Relaxed surfaces of SnN2 (Pa-3)

Miller indices refer to the conventional cell with roughly a = 5.1 Å. A slab's termination, or an adsorbate's site, needn't be the most stable one. Unless it was free, the lattice is the bulk crystal's, which may come from another functional.

A (100) slab (24 N and 12 Sn atoms), relaxed in r2SCAN:
36
Lattice="5.0868 0 0 0 5.0868 0 0 0 27.8531" pbc="T T F"
N 2.108 0.476 7.089
N 0.435 3.02 7.089
Sn 2.472 2.515 7.599
Sn 0.071 5.058 7.599
N 4.671 2.149 7.898
N 2.959 4.692 7.898
N 2.115 2.113 9.693
N 0.428 4.656 9.693
Sn 5.077 2.532 10.098
Sn 2.554 5.076 10.098
N 4.663 0.421 10.548
N 2.968 2.964 10.548
N 2.119 0.417 12.22
N 0.425 2.96 12.22
Sn 2.54 2.532 12.659
Sn 0.004 5.076 12.659
N 4.658 2.105 13.08
N 2.973 4.649 13.08
N 2.114 2.105 14.773
N 0.429 4.649 14.773
Sn 5.083 2.532 15.194
Sn 2.547 5.076 15.194
N 4.662 0.417 15.633
N 2.968 2.96 15.633
N 2.119 0.421 17.305
N 0.424 2.964 17.305
Sn 2.533 2.532 17.755
Sn 0.01 5.076 17.755
N 4.659 2.113 18.16
N 2.971 4.656 18.16
N 2.128 2.149 19.955
N 0.416 4.692 19.955
Sn 5.015 2.515 20.254
Sn 2.615 5.058 20.254
N 4.652 0.476 20.764
N 2.978 3.02 20.764

A (210) slab (40 N and 20 Sn atoms), relaxed in r2SCAN:
60
Lattice="5.0868 0 0 0 11.3745 0 0 0 26.0373" pbc="T T F"
N 2.931 1.779 7.149
Sn 0.027 2.278 7.181
N 2.274 2.765 7.509
N 0.393 0.226 7.861
N 2.245 5.945 7.87
Sn 0.083 5.576 8.303
Sn 2.442 11.306 8.43
N 2.879 5.594 8.847
N 4.674 11.185 8.933
N 4.711 2.814 9.374
N 2.961 8.506 9.443
Sn 2.572 3.342 9.649
Sn 5.001 9.088 9.65
N 0.431 3.979 9.79
N 2.099 9.607 9.788
N 0.413 6.976 10.114
N 2.122 1.284 10.167
Sn 5.081 1.129 10.704
Sn 2.523 6.894 10.76
N 2.966 0.936 11.321
N 4.659 6.623 11.274
N 2.974 3.99 11.692
N 4.65 9.67 11.696
Sn 0.009 4.553 11.854
Sn 2.519 10.242 11.889
N 2.124 5.137 12.065
N 0.411 10.819 12.081
N 0.417 2.464 12.432
N 2.099 8.16 12.47
Sn 2.526 2.274 13.018
Sn 5.07 7.963 13.019
N 4.642 2.077 13.568
N 2.96 7.773 13.605
N 4.667 5.1 13.972
N 2.954 10.793 13.956
Sn 5.062 11.37 14.149
Sn 2.553 5.684 14.183
N 2.107 0.567 14.341
N 0.431 6.247 14.345
N 0.423 9.301 14.717
N 2.116 3.614 14.763
Sn 5.067 3.343 15.277
Sn 2.537 9.108 15.333
N 2.956 3.261 15.923
N 4.665 8.953 15.87
N 4.642 0.63 16.249
N 2.975 6.258 16.248
Sn 2.457 1.149 16.388
Sn 0.029 6.895 16.388
N 0.418 1.731 16.594
N 2.167 7.423 16.663
N 2.13 10.427 17.104
N 0.336 4.643 17.19
Sn 4.985 10.306 17.607
Sn 2.627 4.661 17.734
N 4.789 4.292 18.168
N 2.936 10.011 18.176
N 4.818 7.472 18.528
Sn 2.571 7.959 18.856
N 0.388 8.458 18.889

A (320) slab (64 N and 32 Sn atoms), relaxed in r2SCAN:
96
Lattice="5.0868 0 0 0 18.3408 0 0 0 25.0986" pbc="T T F"
N 4.852 15.885 7.003
Sn 2.571 1.397 7.089
Sn 4.964 10.491 7.142
N 4.742 0.861 7.211
N 0.367 1.828 7.431
N 0.195 5.24 7.369
Sn 2.395 4.881 7.806
N 2.958 10.376 7.871
N 2.921 13.538 7.95
Sn 5.046 14.164 7.977
N 2.155 17.873 8.095
N 2.17 14.48 8.208
N 4.674 4.871 8.337
Sn 0.103 17.329 8.387
N 4.66 7.825 8.576
Sn 2.605 8.529 8.725
N 0.379 12.092 8.734
N 0.426 8.953 8.779
N 2.953 2.264 9.183
N 2.988 17.57 9.153
Sn 2.506 11.815 9.3
N 2.106 3.43 9.443
Sn 5.078 2.734 9.45
N 2.098 6.443 9.453
N 4.656 11.92 9.92
N 4.703 14.912 10.018
Sn 5.085 6.449 10.127
Sn 2.608 15.567 10.102
N 0.435 0.774 10.169
N 0.467 16.093 10.197
N 2.941 6.218 10.642
Sn 2.547 0.696 10.73
N 2.956 9.265 10.738
Sn 5.079 9.886 10.761
N 2.162 13.486 10.866
N 2.114 10.448 10.956
N 4.677 0.587 11.349
N 4.637 3.666 11.36
Sn 2.517 4.244 11.455
Sn 0.039 13.398 11.489
N 0.398 4.843 11.596
N 0.42 7.889 11.654
N 2.994 13.275 12.059
N 2.995 16.355 12.077
Sn 2.538 7.764 12.224
Sn 0.03 16.933 12.176
N 2.114 2.245 12.27
N 2.138 17.53 12.324
N 4.657 7.631 12.829
N 4.681 10.686 12.774
Sn 5.081 2.112 12.874
Sn 2.574 11.284 12.923
N 0.451 11.862 13.022
N 0.451 14.942 13.04
N 2.963 1.987 13.444
N 2.942 5.032 13.503
Sn 5.06 5.632 13.644
Sn 2.583 14.818 13.61
N 2.093 6.21 13.738
N 2.133 9.289 13.75
N 4.658 17.768 14.143
N 4.706 14.731 14.233
Sn 2.536 18.33 14.338
N 0.413 0.611 14.361
Sn 0.004 9.18 14.369
N 0.398 3.657 14.457
N 2.978 9.102 14.929
N 3.011 12.124 14.901
Sn 2.541 3.427 14.971
Sn 0.065 12.65 14.997
N 2.16 13.304 15.081
N 2.112 16.297 15.179
N 4.641 3.433 15.646
Sn 2.535 7.142 15.648
N 4.649 6.445 15.656
Sn 5.049 16.402 15.799
N 0.41 7.612 15.916
N 0.444 10.647 15.946
N 2.969 0.923 16.32
Sn 0.061 1.347 16.374
N 2.922 16.124 16.365
N 2.116 2.051 16.522
Sn 2.646 10.887 16.711
N 2.131 5.005 16.761
N 4.713 13.737 16.89
N 4.698 10.343 17.004
Sn 2.502 14.053 17.122
N 0.377 14.678 17.149
N 0.414 17.841 17.227
Sn 4.938 4.995 17.293
N 2.738 4.636 17.73
N 2.91 8.048 17.667
N 2.198 9.015 17.887
Sn 0.028 8.479 18.01
Sn 2.421 17.726 17.956
N 2.308 12.331 18.095

A (201) slab (40 N and 20 Sn atoms), relaxed in r2SCAN:
60
Lattice="5.0868 0 0 0 11.3745 0 0 0 25.6434" pbc="T T F"
N 0.024 10.786 6.941
Sn 2.519 6.751 7.496
N 0.345 7.404 7.706
Sn 4.963 1.211 7.812
N 4.698 6.48 7.99
N 2.926 1.427 8.278
N 0.434 3.22 8.284
Sn 5.02 9.457 8.488
N 2.916 8.628 8.807
N 2.066 9.638 8.763
Sn 2.483 3.318 8.93
N 2.155 5.468 9.342
N 4.68 3.616 9.4
Sn 2.535 0.09 9.891
N 0.419 0.607 9.865
Sn 0.036 5.637 10.019
N 4.644 10.838 10.175
N 2.976 5.853 10.497
N 0.411 7.751 10.477
N 2.102 2.856 11.005
Sn 2.531 7.966 11.055
Sn 5.058 2.271 11.166
N 2.947 1.711 11.379
N 4.678 8.124 11.606
N 2.12 10.06 11.632
N 0.43 5.111 12.089
Sn 5.084 10.243 12.207
Sn 2.55 4.542 12.277
N 4.665 3.982 12.496
N 2.961 10.418 12.781
N 0.418 0.957 12.863
N 2.121 7.393 13.148
Sn 2.541 1.132 13.437
Sn 0.007 6.833 13.367
N 2.973 6.263 13.555
N 4.664 1.314 14.011
N 2.134 3.251 14.037
N 0.404 9.664 14.264
Sn 2.515 9.103 14.478
Sn 5.075 3.408 14.588
N 4.645 8.519 14.638
N 0.433 5.521 15.147
N 2.954 3.623 15.166
N 2.101 0.536 15.468
Sn 2.58 5.737 15.624
N 2.963 10.768 15.779
Sn 5.078 11.284 15.753
N 2.137 7.758 16.243
N 4.698 5.907 16.301
Sn 5.026 8.057 16.713
N 0.373 2.747 16.836
N 4.61 1.736 16.881
Sn 2.477 1.918 17.156
N 2.977 8.154 17.359
N 0.383 9.948 17.365
N 2.155 4.895 17.653
Sn 2.419 10.164 17.831
N 2.888 3.971 17.938
Sn 5.062 4.623 18.148
N 2.567 0.588 18.702
